Relaxed crystal structures

Ag16Cd7MoSi8Te8Se24 (Cm), relaxed in r2SCAN+rVV10:
{"group": "Cm", "cell": {"a": 16.912, "b": 16.605, "c": 12.005, "beta": 88.71}, "sites": [["Mo", "2a", 0.1196, 0, 0.1972], ["Ag", "4b", 0.0029, 0.0958, 0.0171], ["Ag", "4b", 0.5092, 0.1241, -0.0118], ["Ag", "4b", 0.2455, 0.3629, -0.0013], ["Ag", "4b", 0.7542, 0.3619, 0.0036], ["Ag", "4b", 0.7492, 0.1214, 0.5], ["Ag", "4b", 0.2514, 0.097, 0.4943], ["Ag", "4b", -0.0021, 0.3632, 0.5019], ["Ag", "4b", 0.5015, 0.3775, 0.496], ["Cd", "2a", 0.616, 0, 0.2576], ["Cd", "2a", 0.8617, 0, 0.7358], ["Cd", "2a", 0.3636, 0, 0.7491], ["Cd", "4b", 0.3664, 0.2482, 0.2414], ["Cd", "4b", 0.1129, 0.2493, 0.741], ["Si", "2a", 0.3658, 0, 0.2308], ["Si", "2a", 0.8608, 0, 0.2389], ["Si", "2a", 0.1129, 0, 0.7403], ["Si", "2a", 0.6111, 0, 0.7397], ["Si", "4b", 0.6126, 0.2453, 0.2469], ["Si", "4b", 0.3629, 0.2503, 0.7397], ["Te", "2a", 0.9892, 0, 0.3424], ["Te", "2a", 0.471, 0, 0.3763], ["Te", "2a", 0.7251, 0, 0.8711], ["Te", "2a", 0.2226, 0, 0.8796], ["Te", "4b", 0.2275, 0.2431, 0.3758], ["Te", "4b", 0.975, 0.2384, 0.8749], ["Se", "2a", 0.2462, 0, 0.3216], ["Se", "2a", 0.7555, 0, 0.3605], ["Se", "2a", -0.0008, 0, 0.8452], ["Se", "2a", 0.5021, 0, 0.8548], ["Se", "4b", 0.5014, 0.2527, 0.3565], ["Se", "4b", 0.2507, 0.2497, 0.8489], ["Se", "4b", 0.1228, 0.1474, 0.1269], ["Se", "4b", 0.6209, 0.1344, 0.1346], ["Se", "4b", 0.3665, 0.3885, 0.1254], ["Se", "4b", 0.8789, 0.3882, 0.1195], ["Se", "4b", 0.8724, 0.1396, 0.6228], ["Se", "4b", 0.3686, 0.1377, 0.6282], ["Se", "4b", 0.1195, 0.389, 0.6261], ["Se", "4b", 0.6233, 0.3904, 0.6247]]}

Ag16Cd7TcSi8Te8Se24 (Cm), relaxed in r2SCAN+rVV10:
{"group": "Cm", "cell": {"a": 16.865, "b": 16.529, "c": 12.092, "beta": 88.83}, "sites": [["Tc", "2a", 0.1119, 0, 0.2044], ["Ag", "4b", 0.0031, 0.094, 0.0166], ["Ag", "4b", 0.5086, 0.1245, -0.0118], ["Ag", "4b", 0.2473, 0.3642, 0.0008], ["Ag", "4b", 0.7594, 0.3613, -0.0031], ["Ag", "4b", 0.7475, 0.1211, 0.4981], ["Ag", "4b", 0.2544, 0.0971, 0.4969], ["Ag", "4b", -0.0004, 0.3615, 0.4977], ["Ag", "4b", 0.5026, 0.3714, 0.501], ["Cd", "2a", 0.6132, 0, 0.2541], ["Cd", "2a", 0.8619, 0, 0.734], ["Cd", "2a", 0.3648, 0, 0.7471], ["Cd", "4b", 0.3657, 0.2481, 0.2412], ["Cd", "4b", 0.1125, 0.2492, 0.7424], ["Si", "2a", 0.3622, 0, 0.2328], ["Si", "2a", 0.8613, 0, 0.2427], ["Si", "2a", 0.1139, 0, 0.7392], ["Si", "2a", 0.6112, 0, 0.7397], ["Si", "4b", 0.6136, 0.2491, 0.2424], ["Si", "4b", 0.3629, 0.251, 0.7394], ["Te", "2a", 0.9848, 0, 0.3571], ["Te", "2a", 0.4692, 0, 0.3761], ["Te", "2a", 0.726, 0, 0.87], ["Te", "2a", 0.2243, 0, 0.8766], ["Te", "4b", 0.2273, 0.2423, 0.3741], ["Te", "4b", 0.9747, 0.2374, 0.8751], ["Se", "2a", 0.243, 0, 0.3265], ["Se", "2a", 0.753, 0, 0.3582], ["Se", "2a", -0.0002, 0, 0.8426], ["Se", "2a", 0.5025, 0, 0.855], ["Se", "4b", 0.5023, 0.254, 0.3518], ["Se", "4b", 0.251, 0.252, 0.8482], ["Se", "4b", 0.1263, 0.1447, 0.1197], ["Se", "4b", 0.6211, 0.1361, 0.133], ["Se", "4b", 0.3684, 0.3892, 0.1278], ["Se", "4b", 0.8787, 0.3887, 0.1214], ["Se", "4b", 0.8711, 0.1398, 0.6215], ["Se", "4b", 0.3714, 0.1383, 0.6282], ["Se", "4b", 0.1191, 0.3886, 0.6265], ["Se", "4b", 0.6252, 0.3896, 0.625]]}

Ag16MgCd7Si8Te8Se24 (Cm), no spin, relaxed in r2SCAN+rVV10:
{"group": "Cm", "cell": {"a": 16.896, "b": 16.531, "c": 12.139, "beta": 88.8}, "sites": [["Mg", "2a", 0.12, 0, 0.2365], ["Ag", "4b", 0.0014, 0.1144, 0.0002], ["Ag", "4b", 0.5009, 0.1137, 0.0003], ["Ag", "4b", 0.2503, 0.3633, -0.0001], ["Ag", "4b", 0.7493, 0.3639, 0.0005], ["Ag", "4b", 0.7511, 0.1137, 0.4996], ["Ag", "4b", 0.2495, 0.1124, 0.4995], ["Ag", "4b", 0.0006, 0.3647, 0.5007], ["Ag", "4b", 0.4996, 0.3663, 0.4984], ["Cd", "2a", 0.6158, 0, 0.2415], ["Cd", "2a", 0.8651, 0, 0.7425], ["Cd", "2a", 0.3653, 0, 0.7407], ["Cd", "4b", 0.3658, 0.2501, 0.2413], ["Cd", "4b", 0.1151, 0.25, 0.7408], ["Si", "2a", 0.3624, 0, 0.2387], ["Si", "2a", 0.8637, 0, 0.2389], ["Si", "2a", 0.1123, 0, 0.7396], ["Si", "2a", 0.6127, 0, 0.7397], ["Si", "4b", 0.6126, 0.2504, 0.2408], ["Si", "4b", 0.3625, 0.2499, 0.7394], ["Te", "2a", 0.98, 0, 0.3651], ["Te", "2a", 0.4756, 0, 0.3706], ["Te", "2a", 0.7256, 0, 0.8722], ["Te", "2a", 0.226, 0, 0.8709], ["Te", "4b", 0.2264, 0.2498, 0.3718], ["Te", "4b", 0.9759, 0.2503, 0.8712], ["Se", "2a", 0.2503, 0, 0.3467], ["Se", "2a", 0.753, 0, 0.3496], ["Se", "2a", 0.0019, 0, 0.8508], ["Se", "2a", 0.5018, 0, 0.8499], ["Se", "4b", 0.5019, 0.2497, 0.3513], ["Se", "4b", 0.2517, 0.2497, 0.8498], ["Se", "4b", 0.121, 0.1375, 0.1289], ["Se", "4b", 0.6212, 0.1399, 0.1265], ["Se", "4b", 0.3712, 0.389, 0.1251], ["Se", "4b", 0.871, 0.3891, 0.1252], ["Se", "4b", 0.8713, 0.1389, 0.6263], ["Se", "4b", 0.3706, 0.1393, 0.6252], ["Se", "4b", 0.1216, 0.3894, 0.6257], ["Se", "4b", 0.6204, 0.3893, 0.6257]]}

Ag2CdSiTeSe3 (Cm), relaxed in r2SCANh:
{"group": "Cm", "cell": {"a": 8.48, "b": 8.315, "c": 7.393, "beta": 124.07}, "sites": [["Ag", "4b", 0, 0.2318, 0], ["Cd", "2a", 0.4846, 0, 0.4833], ["Si", "2a", 0.9716, 0, 0.479], ["Te", "2a", 0.3291, 0, 0.7352], ["Se", "2a", 0.8656, 0, 0.7024], ["Se", "4b", 0.3715, 0.2793, 0.2547]]}

Ag16Cd7GaMoSi7Te8Se24 (Cm), relaxed in r2SCAN+rVV10:
{"group": "Cm", "cell": {"a": 16.773, "b": 16.611, "c": 12.097, "beta": 88.75}, "sites": [["Mo", "2a", 0.1223, 0, 0.1892], ["Ga", "2a", 0.8637, 0, 0.2371], ["Ag", "4b", 0.0056, 0.0999, 0.0105], ["Ag", "4b", 0.5096, 0.1217, -0.0081], ["Ag", "4b", 0.246, 0.3637, 0.0011], ["Ag", "4b", 0.7536, 0.3596, -0.003], ["Ag", "4b", 0.7511, 0.1222, 0.5004], ["Ag", "4b", 0.2489, 0.0982, 0.4934], ["Ag", "4b", -0.002, 0.3647, 0.5009], ["Ag", "4b", 0.5044, 0.3759, 0.4925], ["Cd", "2a", 0.6165, 0, 0.2667], ["Cd", "2a", 0.8605, 0, 0.7354], ["Cd", "2a", 0.3644, 0, 0.7472], ["Cd", "4b", 0.3668, 0.2496, 0.2362], ["Cd", "4b", 0.1137, 0.2509, 0.7389], ["Si", "2a", 0.3608, 0, 0.2268], ["Si", "2a", 0.1128, 0, 0.7418], ["Si", "2a", 0.6111, 0, 0.7394], ["Si", "4b", 0.613, 0.2448, 0.2486], ["Si", "4b", 0.364, 0.2505, 0.7388], ["Te", "2a", 1.0029, 0, 0.3419], ["Te", "2a", 0.4635, 0, 0.3756], ["Te", "2a", 0.7247, 0, 0.8719], ["Te", "2a", 0.2235, 0, 0.88], ["Te", "4b", 0.2293, 0.2428, 0.3751], ["Te", "4b", 0.9767, 0.242, 0.874], ["Se", "2a", 0.2385, 0, 0.3211], ["Se", "2a", 0.7548, 0, 0.3676], ["Se", "2a", -0.0014, 0, 0.8466], ["Se", "2a", 0.5017, 0, 0.8547], ["Se", "4b", 0.5008, 0.2512, 0.3563], ["Se", "4b", 0.2511, 0.2528, 0.8472], ["Se", "4b", 0.124, 0.147, 0.1271], ["Se", "4b", 0.621, 0.1335, 0.1383], ["Se", "4b", 0.3704, 0.3834, 0.12], ["Se", "4b", 0.8761, 0.3885, 0.1183], ["Se", "4b", 0.8751, 0.1396, 0.6229], ["Se", "4b", 0.3679, 0.1378, 0.6277], ["Se", "4b", 0.1196, 0.3898, 0.6252], ["Se", "4b", 0.6234, 0.3904, 0.6281]]}

Ag16Cd7TcSi8Te8Se24 (Cm), relaxed in r2SCAN:
{"group": "Cm", "cell": {"a": 16.984, "b": 16.665, "c": 12.215, "beta": 89.04}, "sites": [["Tc", "2a", 0.1187, 0, 0.2297], ["Ag", "4b", -0.0025, 0.1133, 0.0032], ["Ag", "4b", 0.4984, 0.117, -0.0018], ["Ag", "4b", 0.2461, 0.3653, -0.0001], ["Ag", "4b", 0.7477, 0.3655, 0.0003], ["Ag", "4b", 0.7474, 0.1169, 0.4998], ["Ag", "4b", 0.2473, 0.1113, 0.4989], ["Ag", "4b", -0.0028, 0.3655, 0.5001], ["Ag", "4b", 0.4973, 0.3688, 0.4987], ["Cd", "2a", 0.6174, 0, 0.2443], ["Cd", "2a", 0.8674, 0, 0.7414], ["Cd", "2a", 0.3675, 0, 0.7417], ["Cd", "4b", 0.3675, 0.2497, 0.2419], ["Cd", "4b", 0.1173, 0.2499, 0.7413], ["Si", "2a", 0.3625, 0, 0.2379], ["Si", "2a", 0.8625, 0, 0.2397], ["Si", "2a", 0.1127, 0, 0.7396], ["Si", "2a", 0.6125, 0, 0.7395], ["Si", "4b", 0.6126, 0.2494, 0.2411], ["Si", "4b", 0.3627, 0.2501, 0.7394], ["Te", "2a", 0.9817, 0, 0.361], ["Te", "2a", 0.4757, 0, 0.3695], ["Te", "2a", 0.7271, 0, 0.8689], ["Te", "2a", 0.2271, 0, 0.8693], ["Te", "4b", 0.2274, 0.2484, 0.3701], ["Te", "4b", 0.9772, 0.2481, 0.8693], ["Se", "2a", 0.2499, 0, 0.3441], ["Se", "2a", 0.754, 0, 0.3533], ["Se", "2a", 0.0034, 0, 0.8514], ["Se", "2a", 0.5034, 0, 0.8519], ["Se", "4b", 0.5032, 0.2506, 0.3528], ["Se", "4b", 0.2533, 0.25, 0.8512], ["Se", "4b", 0.1196, 0.1399, 0.1278], ["Se", "4b", 0.6189, 0.139, 0.1284], ["Se", "4b", 0.368, 0.3894, 0.1269], ["Se", "4b", 0.8701, 0.3893, 0.1256], ["Se", "4b", 0.8695, 0.1393, 0.6263], ["Se", "4b", 0.3688, 0.1395, 0.6265], ["Se", "4b", 0.1191, 0.3895, 0.6266], ["Se", "4b", 0.6193, 0.3898, 0.6265]]}

Ag15Cd8MoSi8Te8Se24 (P1), relaxed in r2SCAN+rVV10:
{"group": "P1", "cell": {"a": 11.804, "b": 11.847, "c": 12.077, "alpha": 89.23, "beta": 89.42, "gamma": 89.05}, "sites": [["Mo", "1a", 0.9126, 0.0973, 0.0024], ["Ag", "1a", 0.0909, 0.9065, 0.016], ["Ag", "1a", 0.3852, 0.6334, -0.0136], ["Ag", "1a", 0.6338, 0.3825, -0.0095], ["Ag", "1a", 0.8817, 0.6109, 0.0001], ["Ag", "1a", 0.6213, 0.8853, 0.005], ["Ag", "1a", 0.3949, 0.1238, -0.0068], ["Ag", "1a", 0.1169, 0.3989, 0.0013], ["Ag", "1a", 0.6246, 0.8687, 0.5016], ["Ag", "1a", 0.8671, 0.6272, 0.4955], ["Ag", "1a", 0.162, 0.3536, 0.4935], ["Ag", "1a", 0.3542, 0.1612, 0.4914], ["Ag", "1a", 0.6353, 0.3609, 0.5], ["Ag", "1a", 0.3591, 0.6402, 0.4959], ["Ag", "1a", 0.1448, 0.8696, 0.5048], ["Ag", "1a", 0.8733, 0.1359, 0.4976], ["Cd", "1a", 0.0986, 0.0959, 0.2003], ["Cd", "1a", 0.6102, 0.1193, 0.2423], ["Cd", "1a", 0.117, 0.6118, 0.2402], ["Cd", "1a", 0.6092, 0.6131, 0.2557], ["Cd", "1a", 0.3643, 0.3643, 0.7491], ["Cd", "1a", 0.8679, 0.3654, 0.7375], ["Cd", "1a", 0.3639, 0.8659, 0.7456], ["Cd", "1a", 0.8608, 0.8571, 0.7252], ["Si", "1a", 0.3605, 0.3618, 0.2324], ["Si", "1a", 0.8588, 0.3675, 0.2424], ["Si", "1a", 0.3671, 0.8626, 0.2377], ["Si", "1a", 0.8613, 0.861, 0.2465], ["Si", "1a", 0.1155, 0.1158, 0.7351], ["Si", "1a", 0.616, 0.1105, 0.7403], ["Si", "1a", 0.1136, 0.6141, 0.7391], ["Si", "1a", 0.6111, 0.6117, 0.7401], ["Te", "1a", 0.4669, 0.4687, 0.3773], ["Te", "1a", 0.9843, 0.4698, 0.3743], ["Te", "1a", 0.4696, 0.9837, 0.3736], ["Te", "1a", 0.9833, 0.9766, 0.3695], ["Te", "1a", 0.2202, 0.2267, 0.8774], ["Te", "1a", 0.7433, 0.2159, 0.8742], ["Te", "1a", 0.2123, 0.7388, 0.8755], ["Te", "1a", 0.7275, 0.7278, 0.8687], ["Se", "1a", 0.2413, 0.2432, 0.3231], ["Se", "1a", 0.7531, 0.2511, 0.3519], ["Se", "1a", 0.2499, 0.7565, 0.3465], ["Se", "1a", 0.749, 0.7543, 0.3591], ["Se", "1a", 0.0008, -0.0042, 0.8344], ["Se", "1a", 0.5079, -0.0006, 0.8527], ["Se", "1a", 0.0002, 0.5047, 0.8485], ["Se", "1a", 0.5046, 0.5016, 0.8559], ["Se", "1a", 0.9723, 0.2729, 0.117], ["Se", "1a", 0.4885, 0.2677, 0.1206], ["Se", "1a", 0.9763, 0.7566, 0.1304], ["Se", "1a", 0.4891, 0.7575, 0.1303], ["Se", "1a", 0.2744, 0.9765, 0.1126], ["Se", "1a", 0.2682, 0.4911, 0.1203], ["Se", "1a", 0.7635, 0.9868, 0.1317], ["Se", "1a", 0.754, 0.4892, 0.1343], ["Se", "1a", 0.7325, 0.0133, 0.6204], ["Se", "1a", 0.2416, 0.0185, 0.6249], ["Se", "1a", 0.7297, 0.5096, 0.6259], ["Se", "1a", 0.2349, 0.5101, 0.6289], ["Se", "1a", 0.0145, 0.7294, 0.6182], ["Se", "1a", 0.0171, 0.2379, 0.6211], ["Se", "1a", 0.5057, 0.7304, 0.6282], ["Se", "1a", 0.5102, 0.2322, 0.6318]]}

Ag16Cd7RuSi8Te8Se24 (Cm), relaxed in r2SCAN+rVV10:
{"group": "Cm", "cell": {"a": 16.826, "b": 16.461, "c": 12.168, "beta": 88.81}, "sites": [["Ru", "2a", 0.1174, 0, 0.2233], ["Ag", "4b", -0.0009, 0.1105, 0.0047], ["Ag", "4b", 0.5052, 0.1156, -0.0021], ["Ag", "4b", 0.2475, 0.3621, -0.0003], ["Ag", "4b", 0.7508, 0.3624, 0.0011], ["Ag", "4b", 0.7508, 0.1206, 0.4951], ["Ag", "4b", 0.2513, 0.098, 0.5014], ["Ag", "4b", 0.0015, 0.3637, 0.499], ["Ag", "4b", 0.4992, 0.3711, 0.4987], ["Cd", "2a", 0.6156, 0, 0.2501], ["Cd", "2a", 0.8639, 0, 0.742], ["Cd", "2a", 0.3645, 0, 0.7421], ["Cd", "4b", 0.3653, 0.249, 0.2424], ["Cd", "4b", 0.1144, 0.2502, 0.7399], ["Si", "2a", 0.3605, 0, 0.2348], ["Si", "2a", 0.8643, 0, 0.2405], ["Si", "2a", 0.1123, 0, 0.7408], ["Si", "2a", 0.6126, 0, 0.7389], ["Si", "4b", 0.6129, 0.2524, 0.2428], ["Si", "4b", 0.3629, 0.25, 0.7389], ["Te", "2a", 0.9892, 0, 0.3545], ["Te", "2a", 0.471, 0, 0.3723], ["Te", "2a", 0.725, 0, 0.8726], ["Te", "2a", 0.2255, 0, 0.873], ["Te", "4b", 0.2267, 0.2414, 0.3745], ["Te", "4b", 0.9761, 0.2476, 0.872], ["Se", "2a", 0.2421, 0, 0.3331], ["Se", "2a", 0.7551, 0, 0.3553], ["Se", "2a", 0.0008, 0, 0.8498], ["Se", "2a", 0.502, 0, 0.8502], ["Se", "4b", 0.5016, 0.2525, 0.3529], ["Se", "4b", 0.2514, 0.2496, 0.8484], ["Se", "4b", 0.1211, 0.1366, 0.1266], ["Se", "4b", 0.6216, 0.1394, 0.1325], ["Se", "4b", 0.3684, 0.3885, 0.1269], ["Se", "4b", 0.8734, 0.3885, 0.1226], ["Se", "4b", 0.8708, 0.1385, 0.6254], ["Se", "4b", 0.3713, 0.1389, 0.6249], ["Se", "4b", 0.1221, 0.3892, 0.6247], ["Se", "4b", 0.6211, 0.3898, 0.6259]]}
